Relaxed structures: GaAs/In0.4375Al0.3125Ga0.25P on GaAs(001)

Each layer is strained to the substrate's lattice, and an alloy is one quasirandom cell.

A superlattice of the two layers (Al9As24Ga29In10P24), relaxed in r2SCAN:
96
Lattice="7.9917 0 0 0 7.9917 0 0 0 33.8173" pbc="T T T"
Ga 4.002 4.036 0.712
Ga 7.985 4.033 0.684
Ga 4.001 7.959 0.687
Ga 7.985 7.958 0.675
As 1.991 4.021 2.105
As 6 4.018 2.116
As 1.994 7.968 2.093
As 5.996 7.972 2.104
Ga 1.995 1.997 3.491
Ga 5.996 1.997 3.502
Ga 1.994 5.996 3.533
Ga 5.996 5.997 3.537
As 0.002 1.998 4.919
As 3.993 1.998 4.917
As 0 5.996 4.945
As 3.994 5.996 4.941
Ga 0.001 0.006 6.344
Ga 3.995 0.005 6.344
Ga 0.001 3.992 6.345
Ga 3.995 3.993 6.344
As 1.996 0.002 7.758
As 5.996 0.003 7.757
As 1.997 3.995 7.762
As 5.994 3.995 7.76
Ga 1.995 1.996 9.172
Ga 5.996 1.996 9.172
Ga 1.995 5.997 9.176
Ga 5.996 5.997 9.175
As 0 1.997 10.591
As 3.995 1.99 10.577
As 0 5.995 10.603
As 3.995 6.003 10.589
Ga 0 0.008 12.019
Ga 3.995 0.008 12.014
Ga 0.001 3.989 12.014
Ga 3.995 3.989 11.978
As 2 0.015 13.437
As 5.992 0.014 13.433
As 2.017 3.983 13.408
As 5.975 3.984 13.405
Ga 2.015 5.983 14.81
Ga 5.976 5.984 14.807
Ga 2.017 2.011 14.869
Ga 5.976 2.01 14.861
As 7.99 5.908 16.172
As 3.997 5.998 16.248
As 4.002 1.991 16.332
As 7.987 2.083 16.255
Al 3.997 4.033 17.701
Al 7.986 4.036 17.711
Al 3.999 7.95 17.725
In 7.989 7.954 17.753
P 2 4.092 19.009
P 5.987 4.092 19.026
P 2.119 7.898 19.145
P 5.875 7.89 19.158
In 2.037 2.039 20.517
In 5.953 2.034 20.526
Al 2.026 5.954 20.483
Ga 5.951 5.951 20.517
P 0.013 5.983 21.763
P 3.968 5.877 21.885
P 0.002 1.991 21.979
P 3.992 2.105 22.1
In 0.027 4.051 23.409
Ga 3.98 4.051 23.414
In 0.026 7.92 23.408
In 3.972 7.929 23.409
P 5.891 4.104 24.789
P 2.111 4.006 24.88
P 5.994 7.879 24.904
P 2.001 7.984 24.998
Ga 2.035 5.959 26.244
Ga 5.954 5.954 26.24
Al 2.039 2.031 26.266
In 5.956 2.031 26.251
P 7.99 5.872 27.487
P 0.099 2.116 27.625
P 3.994 5.987 27.616
P 3.899 1.999 27.754
In 0.018 7.939 28.949
Al 0.017 4.049 28.983
Al 3.978 4.045 29.001
Al 3.979 7.94 28.998
P 1.994 4.122 30.324
P 5.997 4.1 30.286
P 2.089 7.878 30.404
P 5.906 7.896 30.362
In 5.979 2.021 31.75
In 2.011 2.023 31.759
Al 2.01 5.981 31.793
Ga 5.98 5.981 31.756
P 4.004 5.979 33.131
P 7.982 5.993 33.102
P 3.998 2.015 33.297
P 7.987 2.002 33.265
